Relaxed structures from a DFT study of the reaction C6H5S* + H* → PhSH at a full inhibitor layer of benzenethiol (bound by PhSH + OH* → C6H5S* + H2O; 4.2 per nm²) on amorphous HfO2 with 6.7 OH per nm²

They can include metastable forms and reference structures, such as a clean host or a free molecule. Learned potentials proposed many of the starting structures, and made any amorphous part.

A slab (C24H28Hf28O58S4), relaxed in r2SCAN+rVV10 with the first 49 atoms held:
142
Lattice="11.0452 0 0 -0.3012 10.8186 0 0 0 32.5" pbc="T T F"
H 3.936 6.808 6
O 4.147 7.473 6.655
H 0.503 1.544 7.021
H 2.618 3.776 7.005
O 1.034 0.885 7.479
O 1.971 3.436 7.627
H 6.892 8.544 7.691
O 1.544 9.102 7.869
O 9.528 8.735 8.066
Hf 3.057 7.979 8.209
H 4.377 10.627 8.22
O 2.018 6.307 8.3
O 4.565 9.685 8.312
O 6.901 8.257 8.61
Hf -0.088 9.996 8.559
O 10.165 4.413 8.75
Hf 2.333 1.742 8.914
O 4.261 1.958 8.916
Hf 1.026 4.792 8.981
H 6.879 6.044 8.958
O 9.872 0.572 9.287
O 6.962 5.309 9.578
O 7.571 2.533 9.751
Hf 8.725 8.243 9.782
O 1.72 0.124 9.932
Hf 5.617 9.168 10.042
O 1.548 3.061 10.13
Hf 8.717 4.309 10.109
O 3.958 7.954 10.117
Hf 5.618 2.347 10.356
O 9.403 6.454 10.389
O 10.53 9.066 10.431
O 5.564 0.263 10.567
Hf 8.797 1.012 10.78
O 7.66 9.826 10.836
O 0.983 5.385 10.872
O 5.046 4.194 10.951
O 6.887 7.56 10.973
O 9.74 2.813 11.216
Hf 6.206 5.764 11.69
O 1.466 8.172 11.661
Hf 0.733 10.249 11.7
Hf -0.152 6.857 11.828
Hf 0.517 3.438 11.92
O 7.726 4.499 11.956
O 4.279 2.079 12.061
O 6.846 1.814 12.203
Hf 3.387 7.977 12.179
O 5.192 9.052 12.168
O 9.996 0.193 12.244
O 4.172 6.153 12.347
O 1.023 1.506 12.355
O 10.285 5.046 12.605
O 2.815 10.208 12.594
Hf 5.124 0.309 12.693
Hf 3.982 3.955 12.735
O 9.401 8.126 12.811
Hf 7.366 8.698 12.757
O 2.026 4.117 13.173
O 6.828 6.864 13.436
O 5.772 4.376 13.51
Hf 7.427 3.159 13.584
O 6.656 10.439 13.55
O 0.444 9.922 13.727
O 0.393 6.863 13.927
Hf 10.801 1.088 13.989
O 8.849 1.775 14.241
O -0.045 3.153 14.241
O 2.956 8.12 14.274
O 3.865 2.86 14.511
Hf 10.265 5.121 14.593
O 4.438 0.19 14.668
H 5.615 5.159 14.665
O 8.282 4.732 14.815
Hf 10.117 8.628 14.751
Hf 2.239 10.129 14.764
O 7.88 8.707 14.937
O 6.486 1.931 15.021
O 1.594 1.242 15.074
Hf 1.949 3.371 15.149
Hf 7.884 0.248 15.16
O 3.191 5.34 15.305
Hf 7.511 6.643 15.347
O 9.579 10.549 15.332
Hf 1.817 6.886 15.415
O 5.706 5.644 15.578
O 9.528 6.833 15.633
O 0.781 5.014 15.848
O 0.89 8.657 15.866
Hf 4.683 1.809 15.994
H 9.088 2.15 16.668
O 3.19 3.206 16.851
Hf 4.301 4.937 16.876
O 5.609 3.32 17.209
H 6.568 3.442 17.216
S 3.13 10.66 17.22
S 6.985 0.181 17.549
H 0.315 10.04 17.559
C 8.729 2.389 17.665
H 10.016 4.104 17.798
S 6.635 6.457 17.799
S 2.617 6.498 17.972
C 7.768 1.593 18.3
C 9.26 3.507 18.301
H 9.046 8.011 18.275
C 0.595 10.756 18.32
C 2.206 0.413 18.366
H 4.876 8.278 18.651
H 9.992 0.02 19.2
C 8.598 7.757 19.23
C 11.013 0.382 19.253
C 7.411 7.022 19.27
C 2.907 7.677 19.271
C 2.578 1.328 19.352
H 3.596 1.698 19.383
C 4.093 8.394 19.387
C 7.369 1.938 19.596
C 8.846 3.85 19.581
H 6.623 1.333 20.096
H 9.249 4.729 20.069
H 0.961 7.286 20.091
C 0.335 1.291 20.238
C 7.903 3.056 20.224
C 1.88 7.85 20.198
C 1.642 1.763 20.281
C 9.205 8.157 20.414
H 10.121 8.735 20.369
H 5.916 6.137 20.536
C 6.841 6.702 20.505
C 4.255 9.269 20.454
H 5.187 9.816 20.541
H 10.647 1.64 20.955
H 1.937 2.481 21.038
H 7.571 3.314 21.223
C 2.047 8.743 21.247
C 3.237 9.449 21.381
C 8.639 7.834 21.643
C 7.455 7.107 21.682
H 1.242 8.887 21.959
H 3.364 10.145 22.202
H 6.998 6.857 22.633
H 9.116 8.152 22.562
